Relaxed structures: Fm-3m Cu(111) on P63/mmc LaSeF(10-12)

18 cells of Cu(111) on 2 of LaSeF(10-12), with [1-21] along [1-210]; the film is strained by −3.5% and −3.8% in the plane and +2.2% along its normal. The learned potential PET-MAD placed the film on the substrate, for up to three pairs of terminations. DFT then relaxed up to 6 Å on each side of the interface, with the rest of the substrate held and the rest of the film rigid, and the same atoms of each slab alone.

The interface (Cu108F28La28Se28), relaxed in r2SCAN+rVV10:
192
Lattice="4.2054 0 0 0 21.9254 0 0 0 43.2" pbc="T T F"
F 2.107 9.999 6.604
F 2.107 20.962 6.604
Se 2.1 2.071 7.069
La 0 4.221 7.113
Se 2.1 13.034 7.069
La 0 15.184 7.113
Se 4.202 7.38 7.292
Se 4.202 18.342 7.292
F 2.102 5.147 7.537
F 2.102 16.109 7.537
La 0.004 10.403 7.556
La 0.004 21.366 7.556
F 0.003 1.192 9.368
La 2.103 6.835 9.387
F 0.003 12.155 9.368
La 2.103 17.798 9.387
Se 2.104 9.865 9.901
Se 2.104 20.828 9.901
Se 4.2 4.351 9.963
Se 4.2 15.313 9.963
La 2.106 1.96 10.339
La 2.106 12.922 10.339
F 0.003 7.522 10.43
F 0.003 18.485 10.43
F 2.103 3.621 12.188
La 0 9.102 12.188
F 2.103 14.584 12.188
La 0 20.065 12.188
Se 0 1.283 12.642
Se 2.103 6.765 12.642
Se 0 12.246 12.642
Se 2.103 17.728 12.642
La 0 4.428 13.096
F 2.103 9.909 13.096
La 0 15.39 13.096
F 2.103 20.872 13.096
La 2.103 0.559 14.91
F 0 6.041 14.91
La 2.103 11.522 14.91
F 0 17.003 14.91
Se 2.103 3.703 15.364
Se 0 9.185 15.364
Se 2.103 14.666 15.364
Se 0 20.147 15.364
F 0 1.366 15.818
La 2.103 6.847 15.818
F 0 12.329 15.818
La 2.103 17.81 15.818
La 0 2.979 17.632
F 2.103 8.46 17.632
La 0 13.942 17.632
F 2.103 19.423 17.632
Se 2.103 0.642 18.086
Se 0 6.123 18.086
Se 2.103 11.604 18.086
Se 0 17.086 18.086
F 2.103 3.786 18.539
La 0 9.267 18.539
F 2.103 14.748 18.539
La 0 20.23 18.539
La 2.103 5.42 20.349
La 2.103 16.386 20.332
F 0 10.828 20.441
F 0 21.81 20.379
Se 0.001 3.05 20.721
Se 0 13.98 20.724
Se 2.103 8.499 20.8
Se 2.103 19.485 20.783
La 2.103 0.655 21.288
La 2.103 11.608 21.35
F 0 17.146 21.295
F 0.001 6.149 21.376
F 2.104 2.346 23.016
F 2.104 13.317 23.048
La 4.205 18.86 23.11
La 0.001 7.885 23.168
Se 0 0.023 23.534
Se 2.101 16.462 23.539
La 0.002 3.156 23.728
Se 2.101 5.466 23.748
Se 4.202 11.019 23.696
La 0.002 14.227 23.712
F 2.105 8.596 23.912
F 2.102 19.493 23.948
Cu 0.04 0.38 25.97
Cu 2.137 16.192 26.025
Cu 2.139 6.44 26.13
Cu 0.031 10.125 26.07
Cu 2.139 8.883 26.196
Cu 2.139 11.359 26.177
Cu 2.143 18.648 26.244
Cu 2.151 1.609 26.276
Cu 2.147 4.006 26.265
Cu 0.033 5.245 26.344
Cu 0.043 12.558 26.3
Cu 0.026 17.421 26.295
Cu 0.04 19.859 26.335
Cu 2.141 21.09 26.25
Cu 0.034 7.679 26.356
Cu 2.149 13.778 26.357
Cu 0.05 2.793 26.486
Cu 0.04 14.981 26.477
Cu 1.416 0.371 28.294
Cu 1.466 7.674 28.334
Cu 3.537 8.924 28.326
Cu 1.426 10.117 28.253
Cu 3.535 11.318 28.321
Cu 1.46 17.412 28.314
Cu 3.537 21.099 28.327
Cu 3.544 1.56 28.408
Cu 1.475 2.811 28.44
Cu 3.557 4.043 28.442
Cu 1.463 5.251 28.364
Cu 3.54 6.468 28.385
Cu 1.449 12.532 28.38
Cu 1.482 15.003 28.421
Cu 3.543 16.218 28.402
Cu 3.542 18.646 28.378
Cu 1.451 19.865 28.364
Cu 3.563 13.745 28.459
Cu 0.734 8.9 30.419
Cu 2.826 10.113 30.441
Cu 0.73 11.321 30.449
Cu 0.74 18.642 30.446
Cu 0.731 21.078 30.447
Cu 2.83 0.363 30.463
Cu 0.745 1.58 30.471
Cu 2.857 2.805 30.491
Cu 0.751 4.033 30.489
Cu 2.845 5.255 30.495
Cu 0.741 6.472 30.455
Cu 2.843 7.691 30.46
Cu 2.841 12.535 30.48
Cu 0.756 13.765 30.485
Cu 2.856 14.989 30.498
Cu 0.746 16.216 30.471
Cu 2.841 17.43 30.472
Cu 2.841 19.864 30.462
Cu 0.037 0.371 32.576
Cu 2.139 1.589 32.576
Cu 0.037 2.807 32.576
Cu 2.139 4.025 32.576
Cu 0.037 5.243 32.576
Cu 2.139 6.462 32.576
Cu 0.037 7.68 32.576
Cu 2.139 8.898 32.576
Cu 0.037 10.116 32.576
Cu 2.139 11.334 32.576
Cu 0.037 12.552 32.576
Cu 2.139 13.77 32.576
Cu 0.037 14.988 32.576
Cu 2.139 16.206 32.576
Cu 0.037 17.424 32.576
Cu 2.139 18.642 32.576
Cu 0.037 19.86 32.576
Cu 2.139 21.078 32.576
Cu 1.438 0.364 34.652
Cu 3.541 1.582 34.652
Cu 1.438 2.8 34.652
Cu 3.541 4.018 34.652
Cu 1.438 5.236 34.652
Cu 3.541 6.454 34.652
Cu 1.438 7.672 34.652
Cu 3.541 8.891 34.652
Cu 1.438 10.109 34.652
Cu 3.541 11.327 34.652
Cu 1.438 12.545 34.652
Cu 3.541 13.763 34.652
Cu 1.438 14.981 34.652
Cu 3.541 16.199 34.652
Cu 1.438 17.417 34.652
Cu 3.541 18.635 34.652
Cu 1.438 19.853 34.652
Cu 3.541 21.071 34.652
Cu 2.843 0.364 36.734
Cu 0.74 1.582 36.734
Cu 2.843 2.8 36.734
Cu 0.74 4.018 36.734
Cu 2.843 5.236 36.734
Cu 0.74 6.454 36.734
Cu 2.843 7.672 36.734
Cu 0.74 8.89 36.734
Cu 2.843 10.108 36.734
Cu 0.74 11.326 36.734
Cu 2.843 12.545 36.734
Cu 0.74 13.763 36.734
Cu 2.843 14.981 36.734
Cu 0.74 16.199 36.734
Cu 2.843 17.417 36.734
Cu 0.74 18.635 36.734
Cu 2.843 19.853 36.734
Cu 0.74 21.071 36.734

The strained slab of Fm-3m Cu(111) alone (Cu108), relaxed in r2SCAN+rVV10:
108
Lattice="4.2054 0 0 0 21.9254 0 0 0 24" pbc="T T F"
Cu 0.043 0.374 6.735
Cu 2.146 1.592 6.734
Cu 0.043 2.81 6.734
Cu 2.146 4.029 6.735
Cu 0.043 5.247 6.735
Cu 2.146 6.465 6.735
Cu 0.043 7.683 6.735
Cu 2.146 8.901 6.735
Cu 0.043 10.119 6.735
Cu 2.146 11.337 6.735
Cu 0.043 12.555 6.735
Cu 2.146 13.773 6.734
Cu 0.043 14.991 6.734
Cu 2.146 16.209 6.735
Cu 0.043 17.427 6.735
Cu 2.146 18.645 6.735
Cu 0.043 19.863 6.735
Cu 2.146 21.082 6.735
Cu 1.456 0.374 8.834
Cu 3.559 1.592 8.834
Cu 1.456 2.81 8.834
Cu 3.559 4.028 8.834
Cu 1.456 5.247 8.834
Cu 3.559 6.465 8.834
Cu 1.456 7.683 8.834
Cu 3.559 8.901 8.834
Cu 1.456 10.119 8.834
Cu 3.559 11.337 8.834
Cu 1.456 12.555 8.834
Cu 3.559 13.773 8.834
Cu 1.457 14.991 8.834
Cu 3.559 16.209 8.834
Cu 1.457 17.427 8.834
Cu 3.56 18.645 8.834
Cu 1.457 19.863 8.834
Cu 3.559 21.081 8.834
Cu 2.857 0.374 10.932
Cu 0.755 1.592 10.932
Cu 2.857 2.81 10.932
Cu 0.755 4.028 10.932
Cu 2.857 5.246 10.932
Cu 0.755 6.464 10.932
Cu 2.857 7.682 10.932
Cu 0.755 8.9 10.932
Cu 2.857 10.119 10.932
Cu 0.755 11.337 10.932
Cu 2.857 12.555 10.932
Cu 0.755 13.773 10.932
Cu 2.857 14.991 10.932
Cu 0.755 16.209 10.932
Cu 2.858 17.427 10.932
Cu 0.755 18.645 10.933
Cu 2.858 19.863 10.932
Cu 0.755 21.081 10.932
Cu 0.055 0.373 13.039
Cu 2.157 1.591 13.039
Cu 0.055 2.81 13.039
Cu 2.157 4.028 13.039
Cu 0.055 5.246 13.039
Cu 2.157 6.464 13.039
Cu 0.055 7.682 13.039
Cu 2.157 8.9 13.039
Cu 0.055 10.118 13.039
Cu 2.157 11.336 13.039
Cu 0.055 12.554 13.039
Cu 2.157 13.772 13.039
Cu 0.055 14.99 13.039
Cu 2.157 16.208 13.039
Cu 0.055 17.427 13.039
Cu 2.157 18.645 13.039
Cu 0.055 19.863 13.039
Cu 2.157 21.081 13.039
Cu 1.456 0.366 15.115
Cu 3.558 1.584 15.115
Cu 1.456 2.803 15.115
Cu 3.558 4.021 15.115
Cu 1.456 5.239 15.115
Cu 3.558 6.457 15.115
Cu 1.456 7.675 15.115
Cu 3.558 8.893 15.115
Cu 1.456 10.111 15.115
Cu 3.558 11.329 15.115
Cu 1.456 12.547 15.115
Cu 3.558 13.765 15.115
Cu 1.456 14.983 15.115
Cu 3.558 16.201 15.115
Cu 1.456 17.419 15.115
Cu 3.558 18.637 15.115
Cu 1.456 19.856 15.115
Cu 3.558 21.074 15.115
Cu 2.861 0.366 17.197
Cu 0.758 1.584 17.197
Cu 2.861 2.802 17.197
Cu 0.758 4.02 17.197
Cu 2.861 5.238 17.197
Cu 0.758 6.457 17.197
Cu 2.861 7.675 17.197
Cu 0.758 8.893 17.197
Cu 2.861 10.111 17.197
Cu 0.758 11.329 17.197
Cu 2.861 12.547 17.197
Cu 0.758 13.765 17.197
Cu 2.861 14.983 17.197
Cu 0.758 16.201 17.197
Cu 2.861 17.419 17.197
Cu 0.758 18.637 17.197
Cu 2.861 19.855 17.197
Cu 0.758 21.073 17.197
